Relaxed structures from a DFT study of a stack of pseudomorphic AlAs on GaAs(001)

They can include metastable forms and reference structures, such as a clean host or a free molecule. Learned potentials proposed many of the starting structures, and made any amorphous part.

A periodic cell (Al48As96Ga48), relaxed in r2SCAN:
192
Lattice="11.3359 0 0 0 11.3359 0 0 0 34.0656" pbc="T T T"
As 1.416 1.418 0.695
As 7.085 1.418 0.695
As 4.25 4.252 0.695
As 9.918 4.252 0.695
As 1.417 7.085 0.695
As 7.084 7.086 0.695
As 4.25 9.919 0.695
As 9.918 9.92 0.695
Ga 2.833 0.001 2.117
Ga 8.501 0.001 2.117
Ga -0.001 2.834 2.117
Ga 5.667 2.835 2.117
Ga 2.833 5.668 2.117
Ga 8.502 5.669 2.117
Ga -0.001 8.502 2.117
Ga 5.668 8.503 2.117
As 4.25 1.418 3.533
As 9.918 1.418 3.534
As 1.416 4.252 3.533
As 7.084 4.252 3.533
As 4.25 7.086 3.534
As 9.918 7.086 3.533
As 1.416 9.919 3.533
As 7.085 9.919 3.534
Ga -0.001 0.001 4.95
Ga 5.667 0.001 4.95
Ga 2.833 2.834 4.95
Ga 8.501 2.835 4.95
Ga -0.001 5.668 4.95
Ga 5.667 5.668 4.95
Ga 2.833 8.502 4.95
Ga 8.501 8.502 4.95
As 1.416 1.417 6.366
As 7.085 1.418 6.366
As 4.25 4.252 6.366
As 9.918 4.252 6.366
As 1.416 7.085 6.366
As 7.085 7.085 6.366
As 4.25 9.919 6.366
As 9.918 9.919 6.366
Ga 2.833 0.001 7.783
Ga 8.501 0.001 7.783
Ga -0.001 2.834 7.783
Ga 5.667 2.834 7.783
Ga 2.833 5.668 7.783
Ga 8.502 5.668 7.783
Ga -0.001 8.502 7.783
Ga 5.667 8.502 7.783
As 4.25 1.417 9.2
As 9.918 1.417 9.2
As 1.417 4.251 9.2
As 7.085 4.251 9.2
As 4.25 7.085 9.2
As 9.918 7.085 9.2
As 1.416 9.919 9.2
As 7.085 9.919 9.2
Ga -0.001 0 10.617
Ga 5.668 0 10.617
Ga 2.834 2.834 10.617
Ga 8.502 2.834 10.617
Ga -0.001 5.668 10.617
Ga 5.668 5.668 10.617
Ga 2.834 8.502 10.617
Ga 8.502 8.502 10.617
As 1.417 1.417 12.033
As 7.085 1.417 12.033
As 4.25 4.251 12.033
As 9.918 4.251 12.033
As 1.417 7.085 12.033
As 7.085 7.085 12.033
As 4.25 9.919 12.033
As 9.918 9.919 12.033
Ga 5.668 2.834 13.45
Ga 2.833 0 13.45
Ga 8.501 0 13.45
Ga -0.001 2.834 13.45
Ga 2.833 5.668 13.45
Ga 8.501 5.668 13.45
Ga 0 8.502 13.45
Ga 5.668 8.502 13.45
As 4.251 1.417 14.866
As 9.918 1.417 14.866
As 1.417 4.251 14.866
As 7.085 4.251 14.866
As 4.251 7.085 14.866
As 9.919 7.085 14.866
As 1.417 9.919 14.866
As 7.085 9.919 14.866
Ga 0 0 16.283
Ga 5.668 0 16.283
Ga 2.834 2.834 16.283
Ga 8.502 2.834 16.283
Ga 0 5.668 16.283
Ga 5.668 5.668 16.283
Ga 2.834 8.502 16.283
Ga 8.502 8.502 16.283
As 1.417 1.417 17.706
As 7.085 1.417 17.706
As 4.25 4.251 17.706
As 9.918 4.251 17.706
As 1.417 7.085 17.706
As 7.085 7.085 17.706
As 4.251 9.919 17.706
As 9.919 9.919 17.706
Al 2.834 0 19.122
Al 8.502 0 19.122
Al 0 2.834 19.122
Al 5.668 2.834 19.122
Al 2.834 5.668 19.122
Al 8.502 5.668 19.122
Al 0 8.502 19.122
Al 5.668 8.502 19.122
As 4.251 1.417 20.545
As 9.919 1.417 20.545
As 1.417 4.251 20.545
As 7.085 4.251 20.545
As 4.251 7.085 20.545
As 9.919 7.085 20.545
As 1.417 9.919 20.545
As 7.085 9.919 20.545
Al 0 0 21.967
Al 5.668 0 21.967
Al 2.834 2.834 21.967
Al 8.502 2.834 21.967
Al 0 5.668 21.967
Al 5.668 5.668 21.967
Al 2.834 8.502 21.967
Al 8.502 8.502 21.967
As 1.417 1.417 23.39
As 7.085 1.417 23.39
As 4.251 4.251 23.39
As 9.918 4.251 23.39
As 1.417 7.085 23.39
As 7.085 7.085 23.39
As 4.251 9.919 23.39
As 9.919 9.919 23.39
Al 2.834 0.001 24.811
Al 8.502 0.001 24.811
Al 0 2.834 24.811
Al 5.668 2.834 24.811
Al 2.834 5.668 24.811
Al 8.502 5.668 24.811
Al 0 8.502 24.811
Al 5.668 8.502 24.811
As 4.251 1.417 26.234
As 9.919 1.417 26.234
As 1.417 4.252 26.234
As 7.085 4.252 26.234
As 4.251 7.085 26.234
As 9.918 7.085 26.234
As 1.417 9.919 26.234
As 7.085 9.919 26.234
Al 0 0.001 27.656
Al 5.668 0.001 27.656
Al 2.834 2.834 27.656
Al 8.502 2.834 27.656
Al 0 5.668 27.656
Al 5.668 5.668 27.656
Al 2.834 8.502 27.656
Al 8.502 8.502 27.656
As 1.417 1.418 29.078
As 7.085 1.418 29.079
As 4.25 4.252 29.079
As 9.918 4.252 29.079
As 1.417 7.085 29.078
As 7.085 7.085 29.079
As 4.25 9.919 29.079
As 9.918 9.919 29.079
Al 2.833 0.001 30.5
Al 8.502 0.001 30.5
Al 0 2.835 30.5
Al 5.668 2.835 30.5
Al 2.834 5.668 30.5
Al 8.502 5.668 30.5
Al 0 8.502 30.5
Al 5.668 8.502 30.5
As 4.25 1.418 31.923
As 9.918 1.418 31.923
As 1.416 4.252 31.923
As 7.085 4.252 31.923
As 4.25 7.086 31.923
As 9.918 7.085 31.923
As 1.416 9.919 31.923
As 7.085 9.919 31.923
Al 0 0.001 33.344
Al 5.667 0.001 33.344
Al 2.833 2.835 33.344
Al 8.502 2.835 33.344
Al 0 5.669 33.344
Al 5.668 5.669 33.344
Al 2.833 8.502 33.344
Al 8.502 8.502 33.344

A periodic cell (Al48As96Ga48), relaxed in HSE06:
192
Lattice="11.3359 0 0 0 11.3359 0 0 0 34.0656" pbc="T T T"
As 1.416 1.418 0.68
As 7.085 1.418 0.68
As 4.25 4.252 0.68
As 9.918 4.252 0.68
As 1.417 7.085 0.68
As 7.084 7.086 0.68
As 4.25 9.919 0.68
As 9.918 9.92 0.68
Ga 2.833 0.001 2.104
Ga 8.501 0.001 2.104
Ga -0.001 2.834 2.104
Ga 5.667 2.835 2.103
Ga 2.833 5.668 2.104
Ga 8.502 5.669 2.104
Ga -0.001 8.502 2.103
Ga 5.668 8.503 2.104
As 4.25 1.418 3.523
As 9.918 1.418 3.523
As 1.416 4.252 3.523
As 7.084 4.252 3.523
As 4.25 7.086 3.523
As 9.918 7.086 3.523
As 1.416 9.919 3.523
As 7.085 9.919 3.523
Ga -0.001 0.001 4.942
Ga 5.667 0.001 4.942
Ga 2.833 2.834 4.942
Ga 8.501 2.835 4.942
Ga -0.001 5.668 4.942
Ga 5.667 5.668 4.942
Ga 2.833 8.502 4.942
Ga 8.501 8.502 4.942
As 1.416 1.417 6.361
As 7.085 1.418 6.361
As 4.25 4.252 6.361
As 9.918 4.252 6.361
As 1.416 7.085 6.361
As 7.085 7.085 6.361
As 4.25 9.919 6.361
As 9.918 9.919 6.361
Ga 2.833 0.001 7.78
Ga 8.501 0.001 7.78
Ga -0.001 2.834 7.78
Ga 5.667 2.834 7.78
Ga 2.833 5.668 7.78
Ga 8.502 5.668 7.78
Ga -0.001 8.502 7.78
Ga 5.667 8.502 7.78
As 4.25 1.417 9.2
As 9.918 1.417 9.2
As 1.417 4.251 9.2
As 7.085 4.251 9.2
As 4.25 7.085 9.2
As 9.918 7.085 9.2
As 1.416 9.919 9.2
As 7.085 9.919 9.2
Ga -0.001 0 10.619
Ga 5.668 0 10.619
Ga 2.834 2.834 10.619
Ga 8.502 2.834 10.619
Ga -0.001 5.668 10.619
Ga 5.668 5.668 10.619
Ga 2.834 8.502 10.619
Ga 8.502 8.502 10.619
As 1.417 1.417 12.039
As 7.085 1.417 12.039
As 4.25 4.251 12.039
As 9.918 4.251 12.039
As 1.417 7.085 12.039
As 7.085 7.085 12.039
As 4.25 9.919 12.039
As 9.918 9.919 12.039
Ga 2.833 0 13.458
Ga 8.501 0 13.458
Ga -0.001 2.834 13.458
Ga 5.668 2.834 13.458
Ga 2.833 5.668 13.458
Ga 8.501 5.668 13.458
Ga 0 8.502 13.458
Ga 5.668 8.502 13.458
As 4.251 1.417 14.877
As 9.918 1.417 14.877
As 1.417 4.251 14.877
As 7.085 4.251 14.877
As 4.251 7.085 14.877
As 9.919 7.085 14.877
As 1.417 9.919 14.877
As 7.085 9.919 14.877
Ga 0 0 16.296
Ga 5.668 0 16.296
Ga 2.834 2.834 16.296
Ga 8.502 2.834 16.296
Ga 0 5.668 16.296
Ga 5.668 5.668 16.296
Ga 2.834 8.502 16.296
Ga 8.502 8.502 16.296
As 1.417 1.417 17.721
As 7.085 1.417 17.721
As 4.25 4.251 17.721
As 9.918 4.251 17.721
As 1.417 7.085 17.721
As 7.085 7.085 17.721
As 4.251 9.919 17.721
As 9.919 9.919 17.721
Al 2.834 0 19.136
Al 8.502 0 19.136
Al 0 2.834 19.136
Al 5.668 2.834 19.136
Al 2.834 5.668 19.136
Al 8.502 5.668 19.136
Al 0 8.502 19.136
Al 5.668 8.502 19.136
As 4.251 1.417 20.556
As 9.919 1.417 20.556
As 1.417 4.251 20.556
As 7.085 4.251 20.556
As 4.251 7.085 20.556
As 9.919 7.085 20.556
As 1.417 9.919 20.556
As 7.085 9.919 20.556
Al 0 0 21.975
Al 5.668 0 21.975
Al 2.834 2.834 21.975
Al 8.502 2.834 21.975
Al 0 5.668 21.975
Al 5.668 5.668 21.975
Al 2.834 8.502 21.975
Al 8.502 8.502 21.975
As 1.417 1.417 23.395
As 7.085 1.417 23.395
As 4.251 4.251 23.395
As 9.918 4.251 23.395
As 1.417 7.085 23.395
As 7.085 7.085 23.395
As 4.251 9.919 23.395
As 9.919 9.919 23.395
Al 2.834 0.001 24.814
Al 8.502 0.001 24.814
Al 0 2.834 24.814
Al 5.668 2.834 24.814
Al 2.834 5.668 24.814
Al 8.502 5.668 24.814
Al 0 8.502 24.814
Al 5.668 8.502 24.814
As 4.251 1.417 26.234
As 9.919 1.417 26.234
As 1.417 4.252 26.234
As 7.085 4.252 26.234
As 4.251 7.085 26.234
As 9.918 7.085 26.234
As 1.417 9.919 26.234
As 7.085 9.919 26.234
Al 0 0.001 27.653
Al 5.668 0.001 27.653
Al 2.834 2.834 27.653
Al 8.502 2.834 27.653
Al 0 5.668 27.653
Al 5.668 5.668 27.653
Al 2.834 8.502 27.653
Al 8.502 8.502 27.653
As 1.417 1.418 29.073
As 7.085 1.418 29.073
As 4.25 4.252 29.073
As 9.918 4.252 29.073
As 1.417 7.085 29.073
As 7.085 7.085 29.073
As 4.25 9.919 29.073
As 9.918 9.919 29.073
Al 2.833 0.001 30.492
Al 8.502 0.001 30.492
Al 0 2.835 30.492
Al 5.668 2.835 30.492
Al 2.834 5.668 30.492
Al 8.502 5.668 30.492
Al 0 8.502 30.492
Al 5.668 8.502 30.492
As 4.25 1.418 31.912
As 9.918 1.418 31.913
As 1.416 4.252 31.912
As 7.085 4.252 31.913
As 4.25 7.086 31.912
As 9.918 7.085 31.913
As 1.416 9.919 31.913
As 7.085 9.919 31.913
Al 0 0.001 33.331
Al 5.667 0.001 33.331
Al 2.833 2.835 33.331
Al 8.502 2.835 33.331
Al 0 5.669 33.331
Al 5.668 5.669 33.331
Al 2.833 8.502 33.331
Al 8.502 8.502 33.331
